Relaxed surfaces of ZnGa2Se4 (I-4)

Miller indices refer to the conventional cell with roughly a = 5.5 Å, c = 10.8 Å. A slab's termination, or an adsorbate's site, needn't be the most stable one. Unless it was free, the lattice is the bulk crystal's, which may come from another functional.

A (101) slab (6 Ga, 12 Se and 3 Zn atoms), relaxed in r2SCAN+rVV10 with the first 7 atoms held:
21
Lattice="5.5259 0 0 -2.7629 6.0984 0 0 0 27.5334" pbc="T T F"
Se 1.436 5.553 11.896
Zn 2.763 3.595 12.551
Se 1.292 1.702 13.077
Ga 0 6.018 13.782
Se -1.436 4.22 14.518
Ga 0 2.343 15.014
Se 4.234 0.401 15.637
Se 4.092 1.918 6.859
Zn 5.201 0.28 8.072
Se 1.303 4.24 8.133
Ga 2.84 2.45 8.731
Se 1.409 0.68 9.679
Ga -0.021 4.815 10.052
Se -1.315 2.919 10.73
Se 1.416 3.036 16.875
Zn 2.795 1.137 17.442
Se -1.353 5.241 17.972
Ga 0.05 3.401 18.811
Ga 2.451 5.678 19.472
Se 4.069 1.65 19.552
Se 1.385 4.024 20.684

A (100) slab (8 Ga, 16 Se and 4 Zn atoms), relaxed in r2SCAN+rVV10:
28
Lattice="5.5259 0 0 0 10.8732 0 0 0 25.1702" pbc="T T F"
Se 4.078 1.254 6.827
Se 1.432 4.168 6.941
Ga 2.799 2.642 8.16
Zn 5.201 0.432 8.675
Ga 0.341 5 8.773
Se 1.412 6.919 9.707
Se 4.065 9.413 9.745
Se 1.414 1.507 9.893
Se 4.115 3.948 9.874
Zn 2.789 5.5 11.211
Ga 5.506 8.165 11.231
Ga 2.731 10.846 11.179
Se 4.19 1.442 12.463
Se 1.307 4.007 12.516
Se 4.099 6.879 12.707
Se 1.456 9.444 12.654
Ga 2.783 2.728 13.939
Zn 5.5 0.063 13.96
Ga 0.032 5.409 13.991
Se 1.349 6.943 15.277
Se 4.174 9.384 15.296
Se 4.224 3.976 15.425
Se 1.351 1.483 15.464
Ga 2.422 10.437 16.398
Zn 3.087 5.869 16.496
Ga 5.49 8.079 17.01
Se 1.331 9.604 18.229
Se 4.211 6.69 18.343

A (101) slab (6 Ga, 12 Se and 3 Zn atoms), relaxed in r2SCAN+rVV10 with the first 9 atoms held:
21
Lattice="5.5259 0 0 -2.7629 6.0984 0 0 0 28.192" pbc="T T F"
Zn 2.763 3.595 11.37
Se 1.292 1.702 11.896
Ga 0 6.018 12.601
Se -1.436 4.22 13.337
Ga 0 2.343 13.833
Se 4.234 0.401 14.456
Se 1.436 3.05 15.641
Zn 2.763 1.091 16.296
Se -1.471 5.296 16.822
Se 1.377 4.25 7.028
Se 1.283 0.499 8.084
Ga 2.391 2.509 8.155
Ga -0.029 4.888 8.825
Se -1.268 2.883 9.589
Se 1.411 5.536 10.739
Ga -0.009 3.476 17.477
Se 4.06 1.719 18.302
Ga -2.703 5.994 18.77
Se 1.488 3.978 19.376
Zn -0.062 5.369 20.305
Se 0.942 0.496 20.905

A (103) slab (8 Ga, 16 Se and 4 Zn atoms), relaxed in r2SCAN+rVV10 with the first 12 atoms held:
28
Lattice="5.5259 0 0 -2.7629 9.9127 0 0 0 25.3769" pbc="T T F"
Ga 2.763 3.653 10.425
Se 1.327 5.528 10.928
Ga 2.763 7.454 11.183
Se 1.292 9.351 11.457
Zn 0 1.343 11.94
Se 4.199 3.367 12.346
Se -1.292 6.95 13.031
Ga 0 8.945 13.456
Se 1.327 0.908 13.959
Ga 2.763 2.834 14.213
Se 1.292 4.73 14.487
Zn 2.763 6.635 14.971
Se 1.263 6.39 6.796
Se 4.387 0.365 7.129
Ga 2.376 8.131 7.746
Se 4.055 4.001 8.372
Ga -0.246 1.977 8.508
Zn 0.089 5.919 8.823
Se -1.352 7.965 9.293
Se 1.534 1.585 9.993
Se 1.46 8.694 15.357
Se 4.232 2.351 16.04
Ga 0.069 4.341 16.596
Ga -0.292 8.297 16.943
Se -1.46 6.236 17.01
Zn 2.387 2.106 17.639
Se -1.175 9.885 18.273
Se 1.275 3.967 18.525

A (102) slab (12 Ga, 24 Se and 6 Zn atoms), relaxed in r2SCAN+rVV10 with the first 14 atoms held:
42
Lattice="5.5259 0 0 0 15.5038 0 0 0 23.8576" pbc="T T F"
Se 4.055 5.663 10.845
Ga 0 3.75 10.948
Zn 0 7.626 10.948
Se 4.199 9.69 10.949
Se 4.234 13.338 10.922
Ga 0 15.378 10.948
Se 4.09 1.811 11.074
Se 1.292 11.445 12.783
Se 1.471 3.616 12.859
Ga 2.763 5.656 12.885
Ga 2.763 9.532 12.885
Zn 2.763 13.408 12.885
Se 1.436 15.473 12.887
Se 1.327 7.594 13.012
Se 4.388 5.769 6.424
Se 3.994 1.922 6.844
Se 3.966 13.506 6.876
Se 4.081 9.583 6.984
Ga 5.128 3.776 7.464
Ga 5.27 7.593 7.487
Zn 5.212 11.712 7.602
Zn 2.826 1.781 8.924
Ga 2.842 13.568 8.919
Se 1.264 15.402 8.882
Se 1.407 3.933 9.014
Se 1.539 7.496 9.006
Ga 2.723 9.629 9.034
Se 1.376 11.565 9.251
Se 4.151 1.713 14.624
Zn 5.499 3.713 14.811
Se 4.247 5.804 14.809
Se 4.226 9.381 14.777
Ga 0.036 15.157 14.841
Ga 0.071 11.444 14.924
Se 4.044 13.336 14.991
Ga 2.425 1.668 16.179
Ga 2.507 5.752 16.413
Zn 2.408 9.481 16.384
Se 1.331 15.277 16.848
Se 1.363 3.69 16.901
Se 1.217 11.406 16.937
Se 1.6 7.504 17.469
